Relaxed structures: Fd-3m LuIr2(100) on Pnma TiSi(110)

4 cells of LuIr2(100) on 3 of TiSi(110), with [001] along [1-10]; the film is strained by +0.7% and +0.2% in the plane and −0.4% along its normal. The learned potential PET-MAD placed the film on the substrate, for up to three pairs of terminations. DFT then relaxed up to 6 Å on each side of the interface, with the rest of the substrate held and the rest of the film rigid, and the same atoms of each slab alone.

The interface (56 Ir, 28 Lu, 48 Si and 48 Ti atoms), relaxed in r2SCAN+rVV10:
180
Lattice="0 7.4433 0 -14.9643 0 0 0 0 38.4" pbc="T T F"
Si -13.129 0.611 6.613
Si -8.141 0.611 6.613
Si -3.152 0.611 6.613
Ti -10.615 0.014 7.23
Ti -5.627 0.014 7.23
Ti -0.639 0.014 7.23
Ti -14.362 2.746 7.731
Ti -9.374 2.746 7.731
Ti -4.386 2.746 7.731
Si -11.831 2.145 7.813
Si -6.843 2.145 7.813
Si -1.855 2.145 7.813
Si -14.331 5.261 8.084
Si -9.343 5.261 8.084
Si -4.355 5.261 8.084
Ti -11.873 4.509 8.742
Ti -6.884 4.509 8.742
Ti -1.896 4.509 8.742
Ti -13.111 7.362 9.141
Ti -8.123 7.362 9.141
Ti -3.135 7.362 9.141
Si -10.696 6.593 9.56
Si -5.708 6.593 9.56
Si -0.72 6.593 9.56
Si -13.149 2.371 9.864
Si -8.161 2.371 9.864
Si -3.172 2.371 9.864
Ti -10.604 1.622 10.238
Ti -5.616 1.622 10.238
Ti -0.628 1.622 10.238
Ti -14.319 4.509 10.68
Ti -9.331 4.509 10.68
Ti -4.343 4.509 10.68
Si -11.732 3.751 11.146
Si -6.744 3.751 11.146
Si -1.756 3.751 11.146
Si -14.239 6.955 11.413
Si -9.251 6.955 11.413
Si -4.263 6.955 11.413
Ti -11.835 6.202 11.833
Ti -6.847 6.202 11.833
Ti -1.859 6.202 11.833
Ti -13.11 1.627 12.285
Ti -8.121 1.627 12.285
Ti -3.133 1.627 12.285
Si -10.698 0.879 12.702
Si -5.71 0.879 12.702
Si -0.722 0.879 12.702
Si -13.192 4.101 12.981
Si -8.204 4.101 12.981
Si -3.216 4.101 12.981
Ti -10.616 3.353 13.398
Ti -5.627 3.353 13.398
Ti -0.639 3.353 13.398
Ti -14.335 6.23 13.853
Ti -9.329 6.242 13.877
Ti -4.356 6.236 13.879
Si -11.752 5.489 14.264
Si -6.768 5.483 14.308
Si -1.783 5.486 14.297
Si -14.211 1.239 14.577
Si -9.261 1.276 14.569
Si -4.281 1.263 14.567
Ti -6.848 0.509 14.984
Ti -1.858 0.531 14.962
Ti -11.794 0.492 15.065
Ti -13.075 3.389 15.441
Ti -8.123 3.424 15.421
Ti -3.086 3.374 15.426
Si -10.683 2.627 15.94
Si -5.73 2.663 15.85
Si -0.584 2.652 15.852
Si -13.196 5.839 16.102
Si -3.234 5.838 16.181
Si -8.188 5.895 16.187
Ti -10.606 5.119 16.476
Ti -0.637 5.095 16.545
Ti -5.667 5.139 16.641
Ti -14.301 0.469 17.048
Ti -9.303 0.604 17.051
Ti -4.342 0.614 17.064
Si -1.816 7.282 17.37
Si -6.769 7.274 17.507
Si -4.302 3.217 17.647
Si -11.802 7.125 17.619
Si -9.191 3.192 17.732
Ti -1.847 2.349 17.918
Ti -6.778 2.215 18.184
Ti -13.136 4.745 18.345
Ti -11.595 2.21 18.402
Ti -2.932 5.127 18.729
Si -14.175 2.28 18.809
Ti -8.016 5.388 18.807
Si -10.626 4.854 18.968
Si -0.503 6.629 19.202
Ir -5.922 4.258 19.303
Ir -0.427 4.278 19.286
Ir -10.179 0.281 19.419
Ir -2.773 0.315 19.507
Si -4.333 2.039 19.654
Lu -5.451 6.849 20.121
Lu -12.818 7.033 20.307
Lu -9.03 2.759 20.433
Ir -12.124 4.057 20.595
Lu -1.73 2.69 20.837
Ir -6.322 2.016 20.978
Ir -9.831 5.561 21.042
Ir -2.404 5.618 21.142
Ir -8.194 0.044 21.208
Ir -13.707 2.156 21.187
Ir -0.646 0.113 21.368
Ir -4.348 3.756 21.402
Lu -7.103 4.792 22.057
Lu -14.613 4.875 22.144
Lu -10.874 1.061 22.238
Lu -3.53 0.928 22.321
Ir -11.785 5.7 22.898
Ir -13.579 0.212 23.027
Ir -6.2 0.154 22.963
Ir -8.053 1.971 23.022
Ir -9.969 3.846 22.996
Ir -4.264 5.763 23.026
Ir -0.462 2.035 23.177
Ir -2.446 3.924 23.2
Lu -12.694 2.992 24.008
Lu -5.293 2.964 24.001
Lu -8.948 6.636 23.967
Lu -1.469 6.67 24.055
Ir -8.096 3.899 24.837
Ir -13.649 5.742 24.838
Ir -6.189 5.732 24.837
Ir -11.713 0.076 24.872
Ir -9.917 1.992 24.874
Ir -2.424 1.994 24.912
Ir -4.353 0.14 24.953
Ir -0.537 3.865 24.961
Lu -14.565 1.093 25.82
Lu -7.082 1.093 25.82
Lu -10.823 4.814 25.82
Lu -3.341 4.814 25.82
Ir -9.888 0.162 26.745
Ir -2.406 0.162 26.745
Ir -11.76 2.023 26.747
Ir -4.278 2.023 26.747
Ir -13.629 3.884 26.745
Ir -6.147 3.884 26.745
Ir -8.019 5.745 26.747
Ir -0.537 5.745 26.747
Lu -8.983 2.922 27.665
Lu -1.501 2.922 27.665
Lu -12.725 6.643 27.665
Lu -5.242 6.643 27.665
Ir -8.002 0.182 28.587
Ir -0.52 0.182 28.587
Ir -13.62 2.035 28.642
Ir -6.138 2.035 28.642
Ir -11.743 3.904 28.587
Ir -4.261 3.904 28.587
Ir -9.879 5.757 28.642
Ir -2.397 5.757 28.642
Lu -10.898 1.016 29.449
Lu -3.416 1.016 29.449
Lu -14.639 4.738 29.449
Lu -7.157 4.738 29.449
Ir -13.613 0.083 30.407
Ir -6.131 0.083 30.407
Ir -8.084 2.034 30.422
Ir -0.601 2.034 30.422
Ir -9.872 3.805 30.407
Ir -2.39 3.805 30.407
Ir -11.825 5.755 30.422
Ir -4.343 5.755 30.422
Lu -12.731 2.912 31.284
Lu -5.249 2.912 31.284
Lu -8.99 6.634 31.284
Lu -1.508 6.634 31.284
Ir -10.222 1.682 31.876
Ir -2.74 1.682 31.876
Ir -13.963 5.403 31.876
Ir -6.481 5.403 31.876

The strained slab of Fd-3m LuIr2(100) alone (56 Ir and 28 Lu atoms), relaxed in r2SCAN+rVV10:
84
Lattice="0 7.4433 0 -14.9643 0 0 0 0 25.6" pbc="T T F"
Ir -10.179 0.478 6.753
Ir -2.697 0.477 6.753
Ir -13.92 4.199 6.753
Ir -6.438 4.199 6.753
Lu -9.009 3.028 7.337
Lu -1.527 3.028 7.337
Lu -12.75 6.75 7.337
Lu -5.268 6.75 7.337
Ir -8.059 0.162 8.228
Ir -0.577 0.162 8.228
Ir -13.628 2.115 8.234
Ir -6.146 2.115 8.234
Ir -11.8 3.884 8.228
Ir -4.318 3.884 8.228
Ir -9.887 5.837 8.234
Ir -2.405 5.837 8.234
Lu -10.901 1.19 9.156
Lu -3.419 1.19 9.156
Lu -14.642 4.912 9.156
Lu -7.16 4.912 9.156
Ir -13.605 0.166 9.988
Ir -6.122 0.166 9.988
Ir -8.028 2.046 10.001
Ir -0.545 2.047 10.001
Ir -9.864 3.888 9.988
Ir -2.381 3.888 9.988
Ir -11.769 5.768 10.001
Ir -4.286 5.768 10.001
Lu -12.721 3.009 10.953
Lu -5.239 3.009 10.953
Lu -8.98 6.73 10.953
Lu -1.498 6.73 10.953
Ir -11.753 0.161 11.901
Ir -4.271 0.161 11.901
Ir -9.889 2.05 11.892
Ir -2.407 2.05 11.892
Ir -8.012 3.883 11.901
Ir -0.529 3.883 11.901
Ir -13.63 5.772 11.892
Ir -6.148 5.772 11.892
Lu -14.549 1.116 12.801
Lu -7.066 1.116 12.801
Lu -10.808 4.838 12.801
Lu -3.325 4.838 12.801
Ir -9.872 0.186 13.726
Ir -2.39 0.186 13.726
Ir -11.744 2.046 13.728
Ir -4.262 2.046 13.728
Ir -13.613 3.907 13.726
Ir -6.131 3.907 13.726
Ir -8.003 5.768 13.728
Ir -0.521 5.768 13.728
Lu -8.968 2.945 14.646
Lu -1.486 2.945 14.646
Lu -12.709 6.667 14.646
Lu -5.227 6.667 14.646
Ir -7.987 0.206 15.568
Ir -0.504 0.206 15.568
Ir -13.604 2.058 15.624
Ir -6.122 2.058 15.624
Ir -11.727 3.927 15.568
Ir -4.245 3.927 15.568
Ir -9.863 5.78 15.624
Ir -2.381 5.78 15.624
Lu -10.882 1.039 16.43
Lu -3.4 1.039 16.43
Lu -14.623 4.761 16.43
Lu -7.141 4.761 16.43
Ir -13.597 0.107 17.387
Ir -6.115 0.107 17.387
Ir -8.068 2.057 17.403
Ir -0.586 2.057 17.403
Ir -9.856 3.828 17.387
Ir -2.374 3.828 17.387
Ir -11.809 5.779 17.403
Ir -4.327 5.779 17.403
Lu -12.715 2.936 18.265
Lu -5.233 2.936 18.265
Lu -8.974 6.657 18.265
Lu -1.492 6.657 18.265
Ir -10.206 1.705 18.857
Ir -2.724 1.705 18.857
Ir -13.947 5.427 18.857
Ir -6.465 5.427 18.857

The interface (56 Ir, 28 Lu, 48 Si and 48 Ti atoms), relaxed in r2SCAN+rVV10:
180
Lattice="0 7.4433 0 -14.9643 0 0 0 0 38.4" pbc="T T F"
Si -10.524 4.837 6.933
Si -5.536 4.837 6.933
Si -0.548 4.837 6.933
Ti -13.018 5.649 6.861
Ti -8.03 5.649 6.861
Ti -3.042 5.649 6.861
Si -13.182 0.673 7.157
Si -8.194 0.673 7.157
Si -3.206 0.673 7.157
Ti -10.599 7.326 7.811
Ti -5.611 7.326 7.811
Ti -0.623 7.326 7.811
Ti -14.327 2.788 8.238
Ti -9.339 2.788 8.238
Ti -4.351 2.788 8.238
Si -11.782 2.088 8.408
Si -6.794 2.088 8.408
Si -1.806 2.088 8.408
Si -14.282 5.229 8.921
Si -9.294 5.229 8.921
Si -4.306 5.229 8.921
Ti -11.848 4.489 9.295
Ti -6.86 4.489 9.295
Ti -1.872 4.489 9.295
Ti -13.114 7.371 9.739
Ti -8.126 7.371 9.739
Ti -3.138 7.371 9.739
Si -10.722 6.614 10.202
Si -5.734 6.614 10.202
Si -0.746 6.614 10.202
Si -13.161 2.362 10.436
Si -8.173 2.362 10.436
Si -3.185 2.362 10.436
Ti -10.61 1.622 10.84
Ti -5.622 1.622 10.84
Ti -0.634 1.622 10.84
Ti -14.329 4.475 11.347
Ti -9.341 4.475 11.347
Ti -4.353 4.475 11.347
Si -11.75 3.738 11.743
Si -6.762 3.738 11.743
Si -1.774 3.738 11.743
Si -14.242 6.939 12.014
Si -9.254 6.939 12.014
Si -4.266 6.939 12.014
Ti -11.831 6.191 12.431
Ti -6.843 6.191 12.431
Ti -1.855 6.191 12.431
Ti -13.11 1.627 12.901
Ti -8.121 1.627 12.901
Ti -3.133 1.627 12.901
Si -10.695 0.883 13.334
Si -5.708 0.884 13.298
Si -0.717 0.858 13.322
Si -13.178 4.092 13.613
Si -8.217 4.112 13.6
Si -3.25 4.079 13.561
Ti -0.623 3.334 13.954
Ti -10.633 3.349 14.082
Ti -5.665 3.323 14.095
Ti -14.334 6.198 14.499
Ti -4.398 6.203 14.454
Ti -9.344 6.252 14.515
Si -1.798 5.436 14.831
Si -11.789 5.483 14.935
Si -6.807 5.457 14.966
Si -14.196 1.189 15.155
Si -4.3 1.211 15.175
Si -9.293 1.288 15.199
Ti -6.87 0.483 15.535
Ti -1.86 0.42 15.648
Ti -11.808 0.491 15.643
Ti -3.17 3.33 15.945
Ti -8.21 3.419 16.009
Ti -13.119 3.357 16.071
Si -0.688 2.579 16.307
Si -5.738 2.515 16.657
Si -10.71 2.637 16.73
Si -3.226 5.827 16.658
Si -13.173 5.782 16.925
Si -8.181 5.863 16.946
Ti -0.71 5.015 17.071
Ti -10.613 5.111 17.203
Ti -5.65 5.076 17.261
Ti -4.28 0.409 17.617
Ti -14.368 0.495 17.637
Ti -9.229 0.721 17.634
Si -6.846 0.03 18.062
Si -11.61 7.265 18.117
Ti -1.955 2.061 18.294
Si -14.417 3.198 18.302
Si -3.326 4.127 18.289
Si -7.354 3.462 18.362
Si -1.825 6.941 18.354
Ir -9.692 3.163 18.932
Ti -12.141 2.34 19.155
Ti -4.994 2.522 19.29
Ir -1.353 4.086 19.653
Ir -11.143 5.403 19.712
Ir -7.582 1.618 19.814
Ir -3.557 5.771 19.849
Ir -5.485 7.377 19.918
Ir -0.032 1.622 19.971
Ir -13.008 7.333 19.955
Lu -10.116 0.577 20.705
Lu -13.825 4.652 20.743
Lu -6.579 4.762 20.741
Lu -2.728 0.802 20.882
Ir -11.09 3.375 21.371
Ir -3.736 3.602 21.433
Ir -5.613 1.756 21.731
Ir -9.377 5.341 21.658
Ir -13.031 1.711 21.764
Ir -1.884 5.443 21.834
Ir -14.869 7.273 21.789
Ir -7.399 7.297 21.783
Lu -8.395 2.662 22.522
Lu -0.829 2.755 22.577
Lu -12.054 6.388 22.669
Lu -4.592 6.397 22.685
Ir -12.912 3.676 23.449
Ir -11.085 1.768 23.495
Ir -3.627 1.793 23.486
Ir -5.468 3.678 23.46
Ir -7.439 5.399 23.523
Ir -9.326 7.237 23.497
Ir -14.871 5.435 23.567
Ir -1.775 7.326 23.571
Lu -6.492 0.844 24.448
Lu -13.942 0.83 24.458
Lu -10.186 4.495 24.453
Lu -2.708 4.518 24.46
Ir -9.241 1.743 25.37
Ir -1.758 1.743 25.37
Ir -14.854 3.604 25.368
Ir -7.372 3.604 25.368
Ir -12.982 5.465 25.37
Ir -5.499 5.465 25.37
Ir -11.113 7.326 25.368
Ir -3.63 7.326 25.368
Lu -12.047 2.673 26.294
Lu -4.565 2.673 26.294
Lu -8.306 6.395 26.294
Lu -0.824 6.395 26.294
Ir -14.855 1.742 27.228
Ir -7.372 1.742 27.228
Ir -9.244 3.607 27.223
Ir -1.762 3.607 27.223
Ir -11.114 5.463 27.228
Ir -3.631 5.463 27.228
Ir -12.985 7.328 27.223
Ir -5.503 7.328 27.223
Lu -10.176 0.815 28.1
Lu -2.694 0.815 28.1
Lu -13.918 4.536 28.1
Lu -6.435 4.536 28.1
Ir -12.973 1.756 29.081
Ir -5.491 1.756 29.081
Ir -11.122 3.592 29.085
Ir -3.64 3.592 29.085
Ir -9.232 5.478 29.081
Ir -1.75 5.478 29.081
Ir -14.863 7.313 29.085
Ir -7.381 7.313 29.085
Lu -8.301 2.67 29.866
Lu -0.819 2.67 29.866
Lu -12.042 6.392 29.866
Lu -4.56 6.392 29.866
Ir -11.048 1.662 30.895
Ir -3.566 1.662 30.895
Ir -13.05 3.671 30.895
Ir -5.568 3.671 30.895
Ir -14.79 5.384 30.895
Ir -7.307 5.384 30.895
Ir -9.309 7.393 30.895
Ir -1.827 7.393 30.895
Lu -13.917 0.804 31.637
Lu -6.434 0.804 31.637
Lu -10.175 4.526 31.637
Lu -2.693 4.526 31.637

The strained slab of Fd-3m LuIr2(100) alone (56 Ir and 28 Lu atoms), relaxed in r2SCAN+rVV10:
84
Lattice="0 7.4433 0 -14.9643 0 0 0 0 25.6" pbc="T T F"
Ir -7.541 1.704 6.975
Ir -0.059 1.704 6.975
Ir -9.319 3.467 6.977
Ir -1.837 3.467 6.977
Ir -11.282 5.425 6.975
Ir -3.8 5.425 6.975
Ir -13.06 7.189 6.977
Ir -5.578 7.189 6.977
Lu -10.3 0.724 7.643
Lu -2.818 0.724 7.643
Lu -14.041 4.446 7.643
Lu -6.559 4.446 7.643
Ir -13.092 1.656 8.699
Ir -5.61 1.656 8.699
Ir -11.25 3.515 8.698
Ir -3.768 3.515 8.698
Ir -9.351 5.377 8.699
Ir -1.869 5.377 8.699
Ir -7.509 7.237 8.698
Ir -0.027 7.237 8.698
Lu -8.43 2.585 9.536
Lu -0.948 2.585 9.536
Lu -12.171 6.307 9.536
Lu -4.689 6.307 9.536
Ir -11.204 1.625 10.475
Ir -3.722 1.625 10.475
Ir -13.138 3.545 10.476
Ir -5.656 3.545 10.476
Ir -14.945 5.347 10.475
Ir -7.463 5.347 10.475
Ir -9.397 7.266 10.476
Ir -1.915 7.266 10.476
Lu -14.043 0.724 11.399
Lu -6.56 0.724 11.399
Lu -10.302 4.446 11.399
Lu -2.819 4.446 11.399
Ir -9.365 1.654 12.362
Ir -1.883 1.654 12.362
Ir -7.496 3.515 12.361
Ir -0.014 3.515 12.361
Ir -13.106 5.376 12.362
Ir -5.624 5.376 12.362
Ir -11.237 7.237 12.361
Ir -3.755 7.237 12.361
Lu -12.172 2.584 13.287
Lu -4.689 2.584 13.287
Lu -8.431 6.306 13.287
Lu -0.948 6.306 13.287
Ir -7.497 1.653 14.22
Ir -0.015 1.653 14.22
Ir -9.369 3.518 14.216
Ir -1.886 3.518 14.216
Ir -11.238 5.375 14.22
Ir -3.756 5.375 14.22
Ir -13.11 7.239 14.216
Ir -5.628 7.239 14.216
Lu -10.301 0.726 15.092
Lu -2.819 0.726 15.092
Lu -14.042 4.448 15.092
Lu -6.56 4.448 15.092
Ir -13.098 1.668 16.074
Ir -5.615 1.668 16.074
Ir -11.247 3.503 16.077
Ir -3.764 3.503 16.077
Ir -9.357 5.389 16.074
Ir -1.874 5.389 16.074
Ir -7.505 7.225 16.077
Ir -0.023 7.225 16.077
Lu -8.426 2.582 16.859
Lu -0.944 2.582 16.859
Lu -12.167 6.303 16.859
Lu -4.685 6.303 16.859
Ir -11.173 1.574 17.887
Ir -3.691 1.574 17.887
Ir -13.175 3.582 17.887
Ir -5.693 3.582 17.887
Ir -14.914 5.295 17.887
Ir -7.432 5.295 17.887
Ir -9.434 7.304 17.887
Ir -1.952 7.304 17.887
Lu -14.041 0.715 18.63
Lu -6.559 0.715 18.63
Lu -10.3 4.437 18.63
Lu -2.818 4.437 18.63

The interface (56 Ir, 28 Lu, 48 Si and 48 Ti atoms), relaxed in r2SCAN+rVV10:
180
Lattice="0 7.4433 0 -14.9643 0 0 0 0 38.4" pbc="T T F"
Si -13.129 0.611 6.637
Si -8.141 0.611 6.637
Si -3.152 0.611 6.637
Ti -10.615 0.014 7.254
Ti -5.627 0.014 7.254
Ti -0.639 0.014 7.254
Si -11.831 2.145 7.837
Si -6.843 2.145 7.837
Si -1.855 2.145 7.837
Ti -14.362 2.746 7.755
Ti -9.374 2.746 7.755
Ti -4.386 2.746 7.755
Si -14.331 5.261 8.108
Si -9.343 5.261 8.108
Si -4.355 5.261 8.108
Ti -11.873 4.509 8.766
Ti -6.884 4.509 8.766
Ti -1.896 4.509 8.766
Ti -13.111 7.362 9.165
Ti -8.123 7.362 9.165
Ti -3.135 7.362 9.165
Si -10.696 6.593 9.584
Si -5.708 6.593 9.584
Si -0.72 6.593 9.584
Si -13.149 2.371 9.888
Si -8.161 2.371 9.888
Si -3.172 2.371 9.888
Ti -10.604 1.622 10.262
Ti -5.616 1.622 10.262
Ti -0.628 1.622 10.262
Ti -14.319 4.509 10.704
Ti -9.331 4.509 10.704
Ti -4.343 4.509 10.704
Si -11.732 3.751 11.17
Si -6.744 3.751 11.17
Si -1.756 3.751 11.17
Si -14.239 6.955 11.437
Si -9.251 6.955 11.437
Si -4.263 6.955 11.437
Ti -11.835 6.202 11.857
Ti -6.847 6.202 11.857
Ti -1.859 6.202 11.857
Ti -13.11 1.627 12.309
Ti -8.121 1.627 12.309
Ti -3.133 1.627 12.309
Si -10.698 0.879 12.726
Si -5.71 0.879 12.726
Si -0.722 0.879 12.726
Si -13.192 4.101 13.005
Si -8.204 4.101 13.005
Si -3.216 4.101 13.005
Ti -10.616 3.353 13.422
Ti -5.627 3.353 13.422
Ti -0.639 3.353 13.422
Ti -14.35 6.23 13.848
Ti -9.328 6.247 13.914
Ti -4.367 6.214 13.888
Si -11.758 5.502 14.205
Si -6.796 5.5 14.325
Si -1.753 5.46 14.326
Si -14.235 1.228 14.592
Si -4.268 1.221 14.621
Si -9.278 1.271 14.634
Ti -11.83 0.51 14.954
Ti -6.856 0.506 15.098
Ti -1.823 0.493 15.073
Ti -13.116 3.382 15.478
Ti -8.139 3.408 15.482
Ti -3.126 3.369 15.468
Si -0.639 2.627 15.897
Si -5.705 2.651 15.87
Si -10.769 2.602 16.008
Si -13.174 5.875 16.016
Si -3.193 5.856 16.119
Ti -10.63 5.161 16.335
Si -8.172 5.868 16.298
Ti -5.604 5.137 16.517
Ti -0.563 5.054 16.666
Ti -14.377 0.424 17.065
Ti -4.401 0.417 17.14
Ti -9.369 0.593 17.172
Si -11.867 7.411 17.413
Si -9.373 3.316 17.743
Si -1.854 7.11 17.67
Si -6.896 7.297 17.68
Si -4.373 2.815 17.829
Ti -1.949 2.142 17.914
Si -14.349 2.847 18.018
Ti -6.967 2.425 18.09
Ti -12.865 4.892 18.245
Ti -2.952 4.842 18.38
Si -10.511 6.018 18.651
Si -5.638 4.475 18.904
Ti -12 2.035 19.215
Si -0.13 6.133 19.184
Ti -8.112 5.408 19.271
Ir -5.493 6.718 19.472
Ir -12.769 6.976 19.641
Ir -0.035 1.11 19.686
Ir -7.639 0.816 19.945
Ir -9.354 2.697 19.927
Ir -1.889 2.966 20.129
Ir -11.374 4.593 20.26
Ir -3.904 4.768 20.525
Lu -2.89 0.088 20.582
Lu -14.13 3.72 20.933
Lu -10.196 7.374 21.022
Lu -6.477 3.35 21.196
Ir -7.402 6.221 21.631
Ir -0.052 6.431 21.578
Ir -11.254 2.532 21.75
Ir -5.632 0.713 21.818
Ir -13.202 0.857 21.906
Ir -3.673 2.577 21.936
Ir -9.264 4.365 21.929
Ir -1.919 4.556 22.13
Lu -0.888 1.726 22.75
Lu -12.158 5.543 22.762
Lu -8.422 1.708 22.862
Lu -4.645 5.593 22.922
Ir -9.251 6.414 23.642
Ir -11.195 0.82 23.72
Ir -3.719 0.773 23.717
Ir -13.011 2.73 23.703
Ir -7.378 4.6 23.721
Ir -14.787 4.67 23.659
Ir -1.699 6.546 23.679
Ir -5.58 2.598 23.757
Lu -10.25 3.645 24.619
Lu -13.959 7.386 24.641
Lu -2.746 3.608 24.651
Lu -6.5 7.371 24.679
Ir -9.266 0.85 25.56
Ir -1.784 0.85 25.56
Ir -14.879 2.712 25.559
Ir -7.397 2.712 25.559
Ir -13.007 4.572 25.56
Ir -5.525 4.572 25.56
Ir -11.138 6.433 25.559
Ir -3.656 6.433 25.559
Lu -12.073 1.781 26.485
Lu -4.59 1.781 26.485
Lu -8.332 5.502 26.485
Lu -0.849 5.502 26.485
Ir -14.88 0.849 27.418
Ir -7.398 0.849 27.418
Ir -9.27 2.714 27.414
Ir -1.787 2.714 27.414
Ir -11.139 4.571 27.418
Ir -3.657 4.571 27.418
Ir -13.011 6.436 27.414
Ir -5.528 6.436 27.414
Lu -13.943 3.644 28.291
Lu -6.461 3.644 28.291
Lu -10.202 7.366 28.291
Lu -2.72 7.366 28.291
Ir -12.998 0.864 29.272
Ir -5.516 0.864 29.272
Ir -11.148 2.699 29.276
Ir -3.665 2.699 29.276
Ir -9.257 4.586 29.272
Ir -1.775 4.586 29.272
Ir -14.889 6.421 29.276
Ir -7.406 6.421 29.276
Lu -8.327 1.778 30.057
Lu -0.845 1.778 30.057
Lu -12.068 5.5 30.057
Lu -4.586 5.5 30.057
Ir -11.074 0.77 31.085
Ir -3.592 0.77 31.085
Ir -13.076 2.779 31.085
Ir -5.593 2.779 31.085
Ir -14.815 4.492 31.085
Ir -7.333 4.492 31.085
Ir -9.335 6.5 31.085
Ir -1.852 6.5 31.085
Lu -10.201 3.633 31.828
Lu -2.719 3.633 31.828
Lu -13.942 7.355 31.828
Lu -6.46 7.355 31.828
